Relaxed point defects in CuAl21S32 (P-4m2)

Each is one defect in a periodic cell, named by the atoms that it adds and removes. Nearby atoms may have rearranged, and its site needn't be the most stable one. Unless it was free, the lattice is the bulk crystal's, which may come from another functional.

S in place of one Al atom (Al41Cu2S65, charge +1), loosely relaxed in r2SCAN+rVV10:
108
Lattice="7.0134 7.0134 0 -7.0134 7.0134 0 0 0 19.8936" pbc="T T T"
Cu -7.006 7.013 0.035
Cu 0.009 7.013 0.004
S -1.871 3.505 1.129
S 1.888 3.509 1.128
S -1.871 10.52 1.129
S 1.888 10.517 1.128
Al -3.495 5.344 1.296
Al 3.51 5.346 1.299
Al -3.495 8.682 1.296
Al 3.51 8.68 1.299
S -5.144 7.013 1.373
S -1.847 7.013 1.373
S 1.861 7.013 1.373
S 5.158 7.013 1.378
Al 0.007 3.509 2.423
Al 0.007 10.516 2.423
S 0.003 1.689 3.734
S -3.503 5.319 3.693
S 0.004 5.322 3.742
S 3.507 5.319 3.698
S -3.503 8.706 3.693
S 0.004 8.704 3.743
S 3.507 8.707 3.698
S 0.003 12.336 3.735
Al -5.267 7.013 3.786
Al -1.735 7.013 3.791
Al 1.74 7.013 3.791
Al 5.274 7.013 3.786
Al 3.499 3.502 5.129
Al 3.499 10.523 5.129
S -5.334 7.013 6.082
S -1.677 7.013 6.088
S 1.673 7.013 6.089
S 5.341 7.013 6.079
Al 0.003 1.616 6.246
Al 0.003 12.409 6.246
S -1.607 3.514 6.322
S 1.593 3.497 6.327
Al -0.002 5.396 6.267
Al -0.002 8.629 6.267
S -1.607 10.511 6.322
S 1.594 10.529 6.327
S -0.011 1.867 8.632
S -0.011 12.159 8.632
S -0.012 5.134 8.652
S 3.491 5.198 8.693
S 3.491 8.827 8.694
S -0.012 8.892 8.652
Al -1.928 3.51 8.844
S -3.528 5.233 8.803
S -3.528 8.792 8.803
Al -1.928 10.515 8.844
Al 1.911 3.496 8.877
Al 1.911 10.53 8.877
Al -0.033 7.013 9.948
Al 6.871 7.012 9.892
Al 3.487 5.105 10.997
Al 3.487 8.92 10.997
Al -3.414 4.99 11.109
Al -3.414 9.036 11.11
S -1.749 3.425 11.166
S 1.815 3.514 11.203
S 1.848 7.013 11.249
S 1.814 10.511 11.203
S -1.749 10.601 11.166
S -5.278 7.012 11.294
S -1.903 7.013 11.276
S 5.068 7.013 11.254
S -5.649 7.013 13.427
S -3.452 5.343 13.542
S -3.451 8.683 13.543
S 3.485 5.41 13.581
Al 1.592 7.013 13.617
Al 5.234 7.013 13.64
S 3.484 8.616 13.581
S -0.027 1.634 13.715
Al -1.649 7.013 13.652
S -0.027 12.392 13.715
S -0.004 5.337 13.812
S -0.004 8.689 13.812
Al -3.473 3.504 14.77
Al -3.473 10.521 14.769
Al 0.016 5.281 16.107
S 1.708 7.013 16.143
S 5.36 7.013 16.119
Al 0.015 8.745 16.107
Al 0.064 1.718 16.162
S -1.64 3.467 16.167
S 1.706 3.496 16.183
S -5.334 7.013 16.176
S -1.689 7.013 16.151
S 1.706 10.53 16.183
S -1.639 10.559 16.167
Al 0.064 12.308 16.162
Al -3.507 7.013 17.475
Al 3.524 7.013 17.461
S 0.013 1.849 18.538
S 0.01 5.16 18.504
S 0.01 8.867 18.504
S 0.013 12.176 18.538
Al -1.649 3.5 18.603
Al 1.679 3.509 18.601
Al -1.649 10.525 18.603
Al 1.68 10.517 18.601
S -3.491 5.125 18.74
S 3.523 5.136 18.741
S -3.491 8.901 18.74
S 3.523 8.889 18.741

Cu in place of one S atom (Al42Cu3S63, charge +3), loosely relaxed in r2SCAN+rVV10:
108
Lattice="7.0134 7.0134 0 -7.0134 7.0134 0 0 0 19.8936" pbc="T T T"
Cu -6.994 6.999 0.001
Cu 0.02 7.025 0.001
S -1.868 3.506 1.126
S 1.9 3.506 1.13
S -1.862 10.519 1.119
S 1.897 10.519 1.123
Al -3.492 5.348 1.283
Al 3.526 5.352 1.275
Al -3.488 8.673 1.275
Al 3.521 8.677 1.284
S -5.143 7.01 1.364
S -1.838 7.011 1.357
S 1.871 7.015 1.365
S 5.176 7.014 1.357
Al 0.013 3.506 2.403
Al 0.017 10.519 2.402
S 0.01 1.681 3.723
S -3.493 5.322 3.691
S 0.01 5.331 3.723
S 3.527 5.329 3.675
S -3.487 8.696 3.675
S 0.011 8.708 3.739
S 3.521 8.703 3.691
S 0.011 12.33 3.739
Al -5.259 7.002 3.765
Al -1.729 7.016 3.76
Al 1.755 7.023 3.765
Al 5.285 7.009 3.76
Al -3.441 10.519 5.043
Al -3.507 3.506 5.095
S -5.329 7.02 6.079
S -1.678 7.027 6.08
S 1.684 7.005 6.079
S 5.335 6.999 6.08
Al -0.014 1.587 6.182
S 1.614 3.506 6.186
Al -0.014 5.424 6.181
Al 0.017 8.628 6.215
Al 0.017 12.411 6.214
S -1.582 3.506 6.3
S -1.601 10.519 6.342
S 1.61 10.519 6.325
Al 1.909 3.506 8.459
S 0.04 1.915 8.628
S 0.039 5.096 8.628
S -0.007 8.887 8.637
S -0.007 12.152 8.636
Al -1.922 3.506 8.735
S -3.491 5.221 8.721
S 3.522 8.805 8.721
S 3.443 5.184 8.772
S -3.57 8.842 8.773
Al -1.901 10.52 8.816
Al 1.932 10.519 8.817
Al -6.929 7.024 9.872
Al 0.084 7.002 9.872
Al -3.542 5.098 11.022
Al 3.769 5.36 11.015
Al -3.245 8.666 11.016
Al 3.471 8.927 11.021
S -1.812 3.506 11.115
S -1.923 10.52 11.192
S 1.793 10.52 11.16
S -1.753 6.932 11.25
S 1.913 6.946 11.252
S -5.1 7.08 11.253
S 5.26 7.094 11.25
Cu -0.382 3.505 12.761
S -3.465 5.403 13.543
S 3.495 5.391 13.51
S -3.518 8.635 13.511
S 3.548 8.622 13.543
Al -5.33 6.955 13.66
Al -1.622 7.044 13.678
Al 5.391 6.981 13.678
Al 1.683 7.069 13.66
S 0.036 1.633 13.824
S 0.036 5.378 13.824
S 0.019 8.682 13.788
S 0.019 12.357 13.788
Al -3.492 3.506 14.789
Al -3.474 10.52 14.782
S -5.298 7.017 16.12
S -1.67 7.012 16.125
S 1.715 7.008 16.12
S 5.344 7.013 16.125
Al 0.026 8.758 16.106
Al 0.027 12.28 16.106
Al 0.028 1.742 16.167
S -1.66 3.506 16.178
S 1.714 3.506 16.177
Al 0.028 5.269 16.167
S -1.667 10.519 16.17
S 1.711 10.519 16.177
Al -3.487 7.012 17.474
Al 3.527 7.014 17.474
S 0.02 1.852 18.52
S 0.02 5.16 18.519
S 0.019 8.864 18.491
S 0.019 12.174 18.49
Al -1.654 3.506 18.611
Al 1.691 3.506 18.613
Al -1.645 10.519 18.601
Al 1.684 10.519 18.603
S -3.489 5.132 18.737
S 3.525 5.131 18.735
S -3.488 8.894 18.736
S 3.525 8.893 18.737

Cu in place of one S atom (Al42Cu3S63, charge -1), loosely relaxed in r2SCAN+rVV10:
108
Lattice="7.0134 7.0134 0 -7.0134 7.0134 0 0 0 19.8936" pbc="T T T"
Cu -0.041 7.03 0.05
Cu 6.974 6.974 0.048
S -1.906 10.509 1.103
S -1.913 3.496 1.2
S 1.855 3.497 1.18
S 1.85 10.509 1.153
Al -3.532 5.344 1.313
Al 3.426 5.281 1.275
Al -3.587 8.725 1.277
Al 3.482 8.662 1.314
S -5.188 7.005 1.393
S -1.911 7.038 1.375
S 1.825 7.001 1.393
S 5.103 6.967 1.375
Al 0.024 3.496 2.442
Al -0.045 10.509 2.412
S -0.025 1.666 3.749
S -3.52 5.319 3.711
S -0.025 5.327 3.748
S 3.502 5.307 3.706
S -3.512 8.698 3.707
S -0.013 8.698 3.742
S 3.495 8.687 3.712
S -0.013 12.319 3.743
Al -5.289 7.014 3.79
Al -1.759 7.023 3.793
Al 1.726 6.992 3.79
Al 5.255 6.981 3.793
Al -3.496 3.497 5.129
Al -3.496 10.51 5.131
S -5.332 7 6.083
S -1.665 7.005 6.096
S 1.682 7.004 6.083
S 5.349 7 6.095
Al 0.014 1.609 6.264
S -1.582 3.496 6.315
S 1.618 3.496 6.315
Al 0.014 5.382 6.264
Al 0.009 8.622 6.272
S -1.583 10.509 6.325
S 1.612 10.509 6.314
Al 0.009 12.395 6.271
S 0.052 1.873 8.639
S 0.052 5.117 8.639
S 0.045 8.867 8.646
S 0.045 12.15 8.645
S -3.467 5.196 8.717
S 3.559 5.197 8.75
S -3.456 8.806 8.75
S 3.545 8.807 8.717
Al -1.884 3.494 8.877
Al 1.973 3.495 8.907
Al -1.877 10.508 8.892
Al 1.96 10.509 8.867
Al -6.929 7.019 9.95
Al 0.085 6.983 9.951
Al -3.468 5.08 11.037
Al 3.546 8.92 11.036
Al 3.585 5.086 11.082
Al -3.431 8.915 11.081
S -1.767 3.494 11.187
S 1.874 3.495 11.224
S -1.77 6.938 11.25
S 5.244 7.063 11.25
S -1.723 10.506 11.191
S 1.844 10.507 11.183
S -5.075 7.011 11.274
S 1.94 6.99 11.274
S 3.678 5.468 13.528
S -3.337 8.536 13.528
S -3.452 5.38 13.593
Al -1.549 6.918 13.625
Al 5.468 7.086 13.624
S 3.563 8.621 13.594
Al 1.751 6.919 13.698
Al -5.264 7.086 13.696
S 0.084 8.563 13.809
S 0.086 12.453 13.809
S 0.158 1.793 13.956
S 0.16 5.198 13.957
Al -3.515 10.509 14.752
Al 3.456 10.508 14.794
Cu 1.306 3.499 15.461
Al 0.015 8.731 16.105
S -1.614 10.51 16.142
Al 0.016 12.287 16.105
S -5.325 7.048 16.203
S -1.701 7.005 16.162
S 1.688 6.96 16.204
S 5.314 7 16.163
S 1.662 10.508 16.203
Al -0.155 1.752 16.288
S -1.873 3.496 16.292
Al -0.158 5.24 16.289
Al -3.515 7.01 17.495
Al 3.499 6.997 17.495
Al 1.565 3.496 17.884
S -0.026 8.853 18.525
Al -1.71 10.508 18.528
S -0.026 12.163 18.524
S -0.043 1.853 18.616
S -0.045 5.139 18.616
Al 1.634 10.509 18.616
Al -1.705 3.495 18.689
S 3.423 5.075 18.676
S -3.59 8.93 18.677
S -3.541 5.133 18.799
S 3.472 8.873 18.8

Cu in place of one Al atom (Al41Cu3S64, charge -2), relaxed in r2SCAN+rVV10:
108
Lattice="7.0134 7.0134 0 -7.0134 7.0134 0 0 0 19.8936" pbc="T T T"
Cu 0 0 0.009
Cu 0 7.014 0.01
S -1.878 3.507 1.131
S 1.879 3.507 1.131
S -1.879 10.521 1.131
S 1.879 10.521 1.131
Al -3.513 5.348 1.297
Al 3.514 5.348 1.297
Al -3.513 8.679 1.297
Al 3.513 8.679 1.297
S -5.16 7.014 1.369
S -1.862 7.013 1.359
S 1.863 7.013 1.359
S 5.16 7.014 1.369
Al 0.001 3.496 2.427
Al 0 10.531 2.427
S 0 1.686 3.723
S -3.512 5.328 3.679
S 0 5.331 3.701
S 3.512 5.329 3.679
S -3.512 8.699 3.679
S 0.001 8.696 3.701
S 3.513 8.699 3.679
S 0.001 12.341 3.723
Al -5.291 7.014 3.803
Al -1.737 7.013 3.773
Al 1.737 7.013 3.773
Al 5.291 7.014 3.803
Al -3.506 3.507 5.12
Al 3.507 3.507 5.119
S -5.345 7.014 6.087
S -1.669 7.013 6.054
S 1.67 7.013 6.054
S 5.346 7.014 6.087
S -1.593 3.522 6.251
S 1.595 3.522 6.251
Al 0.001 5.388 6.275
Al 0.001 8.638 6.275
S -1.593 10.505 6.252
S 1.595 10.505 6.252
Al 0.001 1.63 6.373
Al 0.001 12.397 6.369
S 0.001 5.169 8.627
S 0 8.859 8.626
S 0.001 12.095 8.648
S 0.001 1.931 8.653
S -3.479 5.19 8.691
S 3.481 5.191 8.691
S -3.48 8.837 8.692
S 3.481 8.837 8.692
Al -1.885 3.467 8.884
Al 1.887 3.467 8.884
Al -1.886 10.56 8.883
Al 1.888 10.56 8.884
Al 0 7.014 9.949
Cu 0.002 14.022 9.97
Al -3.545 5.125 11.007
Al 3.546 5.126 11.007
Al -3.545 8.901 11.007
Al 3.546 8.901 11.007
S -1.823 3.531 11.2
S 1.824 3.533 11.2
S -5.076 7.013 11.244
S 5.079 7.013 11.243
S -1.823 10.495 11.2
S 1.824 10.495 11.2
S -1.848 7.013 11.267
S 1.848 7.014 11.267
Al -5.384 7.014 13.521
Al 5.384 7.014 13.522
S -3.493 5.417 13.64
S 3.494 5.417 13.64
Al -1.625 7.014 13.615
Al 1.626 7.013 13.615
S -3.493 8.61 13.64
S 3.493 8.611 13.64
S 0 1.668 13.807
S 0 5.344 13.837
S 0 8.683 13.837
S 0 12.359 13.807
Al -3.507 3.507 14.775
Al 3.507 3.507 14.775
Al 0 1.722 16.091
Al 0 5.277 16.119
Al 0 8.75 16.119
Al 0 12.305 16.091
S -1.684 3.502 16.213
S 1.684 3.502 16.213
S -5.329 7.014 16.173
S -1.682 7.014 16.192
S 1.683 7.013 16.191
S 5.329 7.014 16.173
S -1.684 10.525 16.214
S 1.684 10.525 16.214
Al -3.518 7.013 17.467
Al 3.518 7.014 17.467
S 0 1.851 18.525
S 0 5.155 18.534
S 0 8.872 18.534
S 0 12.176 18.525
Al -1.664 3.501 18.597
Al 1.664 3.501 18.597
Al -1.664 10.526 18.597
Al 1.664 10.526 18.597
S -3.507 5.134 18.761
S 3.507 5.134 18.761
S -3.507 8.893 18.761
S 3.507 8.893 18.761

Cu in place of one Al atom (Al41Cu3S64, charge -1, atomic moments summing to 0.8 μB), relaxed in r2SCAN+rVV10:
108
Lattice="7.0134 7.0134 0 -7.0134 7.0134 0 0 0 19.8936" pbc="T T T"
Cu 0 0 0.008
Cu 0 7.014 0.009
S -1.878 3.506 1.132
S 1.879 3.506 1.132
S -1.878 10.521 1.132
S 1.879 10.521 1.132
Al -3.511 5.348 1.294
Al 3.512 5.348 1.294
Al -3.511 8.679 1.294
Al 3.512 8.679 1.294
S -5.16 7.013 1.373
S -1.859 7.013 1.366
S 1.86 7.013 1.366
S 5.161 7.014 1.373
Al 0 3.498 2.424
Al 0 10.529 2.424
S 0 1.688 3.733
S -3.51 5.325 3.686
S 0 5.328 3.717
S 3.511 5.325 3.686
S -3.51 8.702 3.686
S 0 8.699 3.717
S 3.511 8.702 3.686
S 0 12.339 3.733
Al -5.285 7.014 3.797
Al -1.74 7.013 3.777
Al 1.741 7.013 3.777
Al 5.286 7.014 3.797
Al -3.506 3.507 5.121
Al 3.507 3.507 5.121
S -5.34 7.013 6.087
S -1.671 7.013 6.066
S 1.672 7.013 6.066
S 5.341 7.014 6.087
Al 0 1.628 6.324
S -1.597 3.519 6.277
S 1.597 3.519 6.277
Al 0 5.387 6.256
Al 0 8.639 6.256
S -1.597 10.508 6.277
S 1.597 10.508 6.277
Al 0 12.399 6.323
S 0 1.911 8.631
S 0.001 5.158 8.63
S 0.001 8.869 8.63
S 0.001 12.116 8.63
S -3.486 5.182 8.709
S 3.487 5.182 8.709
S -3.486 8.845 8.709
S 3.487 8.845 8.709
Al -1.855 3.469 8.886
Al 1.856 3.469 8.886
Al -1.855 10.558 8.886
Al 1.856 10.558 8.886
Cu 0.001 0 9.966
Al 0 7.014 9.957
Al -3.532 5.118 11.036
Al 3.533 5.118 11.036
Al -3.532 8.909 11.036
Al 3.533 8.909 11.036
S -1.809 3.521 11.199
S 1.81 3.522 11.199
S -5.09 7.013 11.247
S 5.091 7.014 11.247
S -1.809 10.505 11.199
S 1.81 10.505 11.199
S -1.85 7.013 11.262
S 1.851 7.014 11.262
Al -5.391 7.014 13.545
Al 5.392 7.014 13.545
S -3.493 5.413 13.611
S 3.494 5.413 13.611
Al -1.619 7.013 13.628
Al 1.62 7.014 13.627
S -3.493 8.614 13.611
S 3.494 8.614 13.611
S 0.001 1.673 13.801
S 0.001 5.34 13.827
S 0.001 8.686 13.827
S 0.001 12.354 13.801
Al -3.506 3.507 14.772
Al 3.507 3.507 14.772
Al 0 1.724 16.091
Al 0 5.276 16.115
Al 0 8.751 16.114
Al 0 12.303 16.091
S -1.686 3.503 16.204
S 1.687 3.503 16.204
S -5.323 7.014 16.158
S -1.686 7.014 16.176
S 1.687 7.014 16.176
S 5.324 7.014 16.158
S -1.686 10.524 16.204
S 1.687 10.524 16.204
Al -3.517 7.013 17.468
Al 3.517 7.014 17.467
S 0 1.85 18.517
S 0 5.156 18.526
S 0 8.871 18.526
S 0 12.177 18.517
Al -1.664 3.501 18.594
Al 1.664 3.501 18.595
Al -1.664 10.526 18.595
Al 1.664 10.526 18.595
S -3.507 5.134 18.759
S 3.507 5.134 18.759
S -3.507 8.893 18.759
S 3.507 8.893 18.759

Al in place of one S atom (Al43Cu2S63, charge +1), relaxed in r2SCAN+rVV10:
108
Lattice="7.0134 7.0134 0 -7.0134 7.0134 0 0 0 19.8936" pbc="T T T"
Cu -0.032 7.058 0.077
Cu -0.033 13.958 0.076
S 1.838 3.496 1.124
S -1.908 10.509 1.112
S 1.842 10.509 1.149
S -1.93 3.496 1.191
Al -3.542 5.34 1.339
Al 3.465 5.311 1.305
Al -3.549 8.695 1.306
Al 3.472 8.665 1.34
S -5.181 7.008 1.392
S -1.903 7.022 1.381
S 1.834 6.996 1.393
S 5.111 6.982 1.381
Al -0.04 10.508 2.436
Al -0.017 3.496 2.451
S -0.022 1.67 3.741
S -3.523 5.319 3.717
S -0.021 5.321 3.741
S 3.491 5.3 3.701
S -3.523 8.704 3.702
S -0.017 8.689 3.742
S 3.492 8.685 3.718
S -0.017 12.327 3.742
Al -5.292 7.01 3.803
Al -1.761 7.016 3.807
Al 1.724 6.995 3.804
Al 5.253 6.986 3.807
Al -3.499 10.509 5.143
Al 3.513 10.509 5.143
S -5.333 7.004 6.089
S -1.669 7.003 6.1
S 1.68 6.999 6.09
S 5.343 7.001 6.1
Al 0.01 1.609 6.266
S -1.58 3.495 6.315
S 1.61 3.495 6.313
Al 0.011 5.381 6.266
Al 0.008 8.618 6.271
S -1.581 10.509 6.32
S 1.603 10.509 6.312
Al 0.008 12.399 6.27
S 0.05 1.875 8.64
S 0.049 5.114 8.639
S 0.041 8.871 8.645
S 0.041 12.148 8.645
S -3.472 5.198 8.7
S 3.552 5.199 8.725
S -3.462 8.806 8.723
S 3.539 8.807 8.7
Al 1.95 10.51 8.849
Al -1.884 3.495 8.856
Al 1.959 3.496 8.873
Al -1.875 10.509 8.859
Al -6.927 7.019 9.93
Al 0.086 6.985 9.928
Al -3.47 5.07 10.996
Al 3.58 5.086 11.024
Al -3.435 8.916 11.022
Al 3.544 8.933 10.996
S -1.771 3.495 11.184
S 1.877 3.496 11.216
S -1.771 6.932 11.235
S 5.243 7.073 11.236
S -1.734 10.507 11.18
S 1.844 10.507 11.182
S -5.072 7.013 11.273
S 1.939 6.99 11.272
S 3.677 5.483 13.502
S -3.338 8.524 13.501
S -3.442 5.38 13.606
Al -1.595 6.952 13.579
Al 5.421 7.055 13.579
S 3.572 8.623 13.606
Al -5.248 7.038 13.661
Al 1.765 6.967 13.661
S 0.069 8.551 13.814
S 0.07 12.467 13.814
S 0.157 1.779 13.96
S 0.157 5.211 13.96
Al -3.293 10.51 14.582
Al 3.477 10.508 14.805
Al 1.329 3.494 15.098
Al 0.016 8.729 16.112
Al 0.018 12.292 16.112
S 1.68 6.927 16.199
S -1.724 7.018 16.157
S 5.29 6.986 16.158
S -5.332 7.077 16.2
S -1.626 10.51 16.151
S 1.671 10.509 16.201
Al -0.172 1.69 16.344
S -1.804 3.495 16.288
Al -0.175 5.302 16.343
Al -3.529 7.003 17.509
Al 3.484 7.002 17.508
S -0.034 8.85 18.515
S -0.034 12.167 18.515
S -0.083 1.832 18.643
Al 1.543 3.496 18.554
S -0.083 5.159 18.641
Al -1.705 10.509 18.575
Al 1.624 10.508 18.631
Al -1.759 3.496 18.698
S 3.434 5.081 18.697
S -3.581 8.924 18.698
S -3.558 5.132 18.794
S 3.456 8.873 18.795

Al in place of one S atom (Al43Cu2S63, charge +3), loosely relaxed in r2SCAN+rVV10:
108
Lattice="7.0134 7.0134 0 -7.0134 7.0134 0 0 0 19.8936" pbc="T T T"
Cu 0.007 7.027 0.007
Cu 0.008 14.013 0.008
S -1.88 3.507 1.125
S 1.892 3.507 1.127
S -1.872 10.52 1.119
S 1.884 10.52 1.117
Al -3.504 5.349 1.291
Al 3.516 5.353 1.286
Al -3.498 8.674 1.286
Al 3.51 8.677 1.291
S -5.153 7.011 1.372
S -1.85 7.013 1.369
S 1.86 7.016 1.372
S 5.165 7.014 1.368
Al 0.002 3.507 2.41
Al 0.007 10.52 2.411
S 0 1.683 3.73
S -3.505 5.322 3.698
S 0 5.331 3.73
S 3.509 5.326 3.689
S -3.504 8.701 3.689
S 3.509 8.705 3.697
Al -5.272 7.002 3.781
Al -1.742 7.02 3.778
Al 1.742 7.025 3.781
Al 5.272 7.007 3.777
S -0.001 8.712 3.752
S -0.001 12.328 3.751
Al -3.475 10.52 5.079
Al 3.494 10.52 5.11
S -5.342 7.016 6.093
S -1.685 7.026 6.094
S 1.671 7.011 6.094
S 5.327 7.001 6.093
Al -0.019 1.598 6.194
S 1.593 3.507 6.245
Al -0.019 5.416 6.194
Al 0.002 8.633 6.24
Al 0.002 12.408 6.239
S -1.595 3.507 6.308
S 1.603 10.521 6.347
S -1.62 10.52 6.358
S 0.012 1.9 8.642
Al 1.874 3.507 8.583
S 0.012 5.114 8.642
S -3.476 5.216 8.746
S 3.538 8.812 8.746
S -0.015 8.903 8.662
S -0.016 12.137 8.662
Al -1.905 3.507 8.759
S 3.417 5.187 8.784
S -3.596 8.84 8.784
Al -1.937 10.521 8.842
Al 1.939 10.52 8.844
Al -6.986 7.009 9.889
Al 0.029 7.019 9.89
Al -3.504 5.138 11.041
Al -3.408 8.772 11.05
Al 3.51 8.89 11.041
Al 3.603 5.254 11.05
S -1.721 3.507 11.168
S -1.833 6.984 11.245
S 5.181 7.044 11.245
S -1.948 10.52 11.212
S 1.872 10.52 11.196
S 1.868 6.96 11.258
S -5.146 7.069 11.257
Al 0.496 3.507 12.091
S -3.474 5.412 13.544
S 3.482 5.396 13.536
S -3.53 8.632 13.536
S 3.539 8.616 13.545
Al -1.642 7.028 13.636
Al 5.371 7 13.635
Al -5.353 6.984 13.65
Al 1.659 7.044 13.651
S 0.032 1.703 13.761
S 0.032 5.31 13.76
S 0.002 8.656 13.78
S 0.002 12.387 13.78
Al -3.496 3.507 14.775
Al -3.475 10.521 14.784
S -5.317 7.033 16.108
S -1.665 6.989 16.098
S 1.696 6.995 16.108
S 5.348 7.038 16.098
Al 0.014 8.75 16.098
Al 0.014 12.291 16.098
Al 0.023 1.767 16.158
S -1.667 3.507 16.173
S 1.709 3.507 16.181
Al 0.023 5.247 16.157
S -1.671 10.521 16.168
S 1.699 10.521 16.16
Al -3.49 7.01 17.457
Al 3.523 7.017 17.456
S 0.011 1.851 18.519
S 0.011 5.161 18.517
S 0.009 8.863 18.483
S 0.009 12.179 18.483
Al -1.661 3.506 18.614
Al 1.681 3.506 18.62
Al -1.654 10.521 18.602
Al 1.674 10.521 18.594
S -3.5 5.135 18.729
S 3.52 5.138 18.729
S -3.493 8.889 18.729
S 3.513 8.893 18.729

Al in place of one S atom (Al43Cu2S63, charge +5), loosely relaxed in r2SCAN+rVV10:
108
Lattice="7.0134 7.0134 0 -7.0134 7.0134 0 0 0 19.8936" pbc="T T T"
Cu 0.008 7.037 0.028
Cu 0.008 14.005 0.026
S -1.881 3.506 1.143
S 1.899 3.507 1.139
S -1.871 10.521 1.121
S 1.892 10.52 1.127
Al -3.5 5.353 1.293
Al 3.521 5.354 1.288
Al -3.492 8.674 1.288
Al 3.514 8.674 1.293
S -5.145 7.011 1.359
S -1.849 7.013 1.359
S 1.869 7.016 1.36
S 5.166 7.014 1.358
Al 0.012 3.507 2.413
Al 0.008 10.52 2.408
S 0.013 1.67 3.714
S -3.496 5.326 3.688
S 0.013 5.343 3.715
S 3.527 5.333 3.679
S -3.487 8.694 3.679
S 0.011 8.708 3.74
S 3.519 8.7 3.687
S 0.011 12.333 3.739
Al -5.256 6.998 3.762
Al -1.731 7.022 3.763
Al 1.758 7.029 3.763
Al 5.282 7.004 3.763
Al -3.435 10.52 5.036
Al 3.489 10.52 5.067
Al 0.009 1.572 6.147
Al 0.009 5.441 6.147
S -5.316 7.01 6.081
S -1.67 7.023 6.087
S 1.697 7.016 6.081
S 5.344 7.004 6.086
S -1.567 3.506 6.234
S 1.614 3.506 6.173
Al 0.02 8.627 6.198
Al 0.019 12.413 6.197
S -1.591 10.52 6.337
S 1.618 10.52 6.332
Al 1.923 3.507 8.429
S 0.043 1.924 8.62
Al -1.891 3.507 8.554
S 0.043 5.09 8.621
S 0.006 8.89 8.643
S 0.007 12.151 8.643
S -3.45 5.208 8.716
S 3.453 5.191 8.739
S -3.56 8.837 8.739
S 3.563 8.819 8.716
Al -1.889 10.521 8.781
Al 1.933 10.52 8.786
Al -6.944 7.027 9.846
Al 0.07 7 9.847
Al -3.562 5.148 10.991
Al 3.766 5.35 10.965
Al -3.249 8.678 10.966
Al 3.452 8.88 10.991
S -1.757 3.508 11.128
S 1.911 6.943 11.248
S -5.103 7.085 11.249
S -1.931 10.52 11.184
S 1.843 10.521 11.16
S -1.773 6.931 11.259
S 5.241 7.098 11.26
Al -0.702 3.507 12.984
S -3.432 5.364 13.545
S 3.472 5.384 13.512
S -3.542 8.641 13.511
S 3.58 8.665 13.546
Al -5.258 6.906 13.651
Al 5.337 6.92 13.682
Al -1.675 7.108 13.682
Al 1.756 7.12 13.651
S 0.02 1.636 13.827
S 0.019 5.377 13.826
S 0.032 8.653 13.787
S 0.03 12.389 13.786
Al -3.493 10.519 14.818
Al 3.441 10.521 14.865
S -1.666 3.506 16.142
S -5.31 7.028 16.094
S -1.685 7 16.108
S 1.702 7 16.094
S 5.33 7.028 16.108
Al 0 8.75 16.129
Al 0.001 12.292 16.129
Al 0.014 1.73 16.249
S 1.673 3.507 16.181
Al 0.014 5.284 16.249
S -1.678 10.522 16.164
S 1.66 10.521 16.198
Al -3.503 7.016 17.491
Al 3.511 7.013 17.489
S 0.002 8.858 18.496
S 0.004 12.184 18.496
S 0.005 1.851 18.553
S 0.004 5.162 18.553
Al -1.656 10.521 18.625
Al 1.662 10.52 18.643
Al -1.667 3.506 18.667
Al 1.684 3.507 18.652
S -3.499 5.125 18.724
S 3.513 5.13 18.728
S -3.501 8.899 18.728
S 3.515 8.901 18.724
